Zn2TiTe4 (I-42m)

This crystal was derived from Zn2GeTe4 (I-42m; itself a constructed crystal) by replacing Ge by Ti.

r2SCAN: meta-GGA DFT (VASP), gave the structure
HSE06: hybrid DFT (VASP), at the r2SCAN geometry
PBEsol: plane-wave DFT (VASP), relaxed for itself
PET-OMAD-S: machine-learned potential, relaxed for itself

Computing times, on virtual CPUs of a shared Intel Xeon server
Method | k-points | One run
r2SCAN (VASP) | 9×9×9 | not given
r2SCAN (GPAW) | 9×9×9 | 16 min on 8 CPUs
PBEsol (VASP) | 9×9×9 | not given
HSE06 (VASP) | 5×5×5 | not given
PET-OMAD-S | n/a | under 1 s on 1 CPU
One run is the wall time to compute the 7-atom cell from scratch, at fixed geometry with those k-points, plus any analysis of its bands, orbitals and charges, which differs between methods.

Spin-orbit coupling is left out of the properties listed below, though the crystal holds Te.

data_Zn2TiTe4
_symmetry_space_group_name_H-M 'I-42m'
_symmetry_Int_Tables_number 121
_cell_length_a 6.095
_cell_length_b 6.095
_cell_length_c 11.918
_cell_angle_alpha 90
_cell_angle_beta 90
_cell_angle_gamma 90
loop_
_atom_site_label
_atom_site_fract_x
_atom_site_fract_y
_atom_site_fract_z
Zn1 0 0.5 0.25
Ti1 0 0 0
Te1 0.2559 0.2559 0.1194

Ti has 4 Te at 2.63 Å; Zn has 4 Te at 2.66 Å.

At 0 K, PET-OMAD-S finds no imaginary vibration in a supercell of 56 atoms.

Band gap (eV): r2SCAN gives 0.60, HSE06 gives 1.12, PBEsol gives 0.29
Formation energy (eV/atom): r2SCAN gives −0.520, PBEsol gives −0.325, PET-OMAD-S gives −0.332
Volume per atom (Å³): r2SCAN gives 31.63, PBEsol gives 30.01, PET-OMAD-S gives 29.87
Bulk modulus (GPa): PET-OMAD-S gives 26
Harmonic-mean electron mass (m_e): r2SCAN gives 0.437
Harmonic-mean hole mass (m_e): r2SCAN gives 0.50

In r2SCAN the gap is indirect; the valence edge is mainly Te p; the conduction edge is mainly Ti d.